Relaxed structures: Fm-3m LaP(100) on Pm-3m BaSnO3(100)

1 cell of LaP(100) on 1 of BaSnO3(100), with [01-1] along [010]; the film is strained by −3.6% and −3.6% in the plane and +0.5% along its normal. The learned potential PET-MAD placed the film on the substrate, for up to three pairs of terminations. DFT then relaxed up to 6 Å on each side of the interface, with the rest of the substrate held and the rest of the film rigid, and the same atoms of each slab alone.

The interface (5 Ba, 8 La, 15 O, 8 P and 5 Sn atoms), relaxed in r2SCAN+rVV10:
41
Lattice="4.1233 0 0 0 4.1233 0 0 0 56" pbc="T T F"
O 2.059 2.06 6.945
Ba 0.001 4.122 7.069
O 0 2.06 9.005
Sn 2.061 2.059 8.984
O 2.062 4.122 9.006
O 2.061 2.062 11.055
Ba 4.121 4.12 11.084
O 2.062 0 13.118
O 0 2.062 13.118
Sn 2.062 2.062 13.118
Ba 0 0 15.18
O 2.062 2.062 15.18
O 2.062 0 17.241
O 0 2.062 17.241
Sn 2.062 2.062 17.241
Ba 0 0 19.303
O 2.062 2.062 19.303
O 2.063 0.001 21.368
O 0.001 2.062 21.368
Sn 2.063 2.062 21.365
Ba 0.002 0.001 23.413
O 2.064 2.063 23.426
O 2.065 0.002 25.496
O 0.003 2.063 25.496
Sn 2.065 2.063 25.5
La 0.004 0.003 27.516
P 2.066 2.064 28.033
P 0.008 0.004 30.824
La 2.07 2.066 30.897
La 0.009 0.004 33.92
P 2.07 2.066 33.92
P 0.009 0.004 36.96
La 2.07 2.066 36.96
La 0.009 0.004 39.999
P 2.07 2.066 39.999
P 0.009 0.004 43.039
La 2.07 2.066 43.039
La 0.01 0.011 46.032
P 2.067 2.072 46.069
La 2.073 2.078 49.004
P 0.009 0.015 49.057

The strained slab of Fm-3m LaP(100) alone (8 La and 8 P atoms), relaxed in r2SCAN+rVV10:
16
Lattice="4.1233 0 0 0 4.1233 0 0 0 34.56" pbc="T T F"
La 0.022 0.005 6.652
P 2.084 2.067 6.651
P 0.022 0.005 9.642
La 2.084 2.067 9.66
La 0.022 0.004 12.721
P 2.084 2.066 12.721
P 0.022 0.004 15.76
La 2.084 2.066 15.76
La 0.022 0.004 18.8
P 2.084 2.066 18.8
P 0.022 0.004 21.84
La 2.084 2.066 21.84
La 0.023 0.011 24.833
P 2.081 2.072 24.869
La 2.087 2.078 27.805
P 0.023 0.015 27.857

The interface (5 Ba, 8 La, 15 O, 8 P and 5 Sn atoms), relaxed in r2SCAN+rVV10:
41
Lattice="4.1233 0 0 0 4.1233 0 0 0 56" pbc="T T F"
Sn 2.06 2.06 6.792
O 4.122 2.059 6.773
O 2.064 4.122 6.773
O 2.062 2.061 8.818
Ba 4.122 4.12 8.764
O 0.001 2.061 10.874
Sn 2.062 2.06 10.88
O 2.064 4.122 10.875
Ba 0 0 12.934
O 2.062 2.062 12.934
O 2.062 0 14.996
O 0 2.062 14.996
Sn 2.062 2.062 14.996
Ba 0 0 17.058
O 2.062 2.062 17.058
O 2.062 0 19.119
O 0 2.062 19.119
Sn 2.062 2.062 19.119
Ba 0 0 21.139
O 2.062 2.061 21.185
O 2.063 0 23.211
O 0.001 2.061 23.211
Sn 2.063 2.061 23.253
Ba 0.001 4.123 25.081
O 2.063 2.061 25.351
La 2.064 2.059 27.969
P 0.003 4.121 28.174
P 2.066 2.058 31.118
La 0.004 4.12 31.15
La 2.066 2.058 34.207
P 0.004 4.119 34.207
P 2.066 2.058 37.247
La 0.004 4.119 37.247
La 2.066 2.058 40.287
P 0.004 4.119 40.287
P 2.066 2.058 43.326
La 0.004 4.119 43.326
La 2.067 2.064 46.32
P 0.001 0.002 46.356
La 0.006 0.008 49.291
P 2.066 2.068 49.344
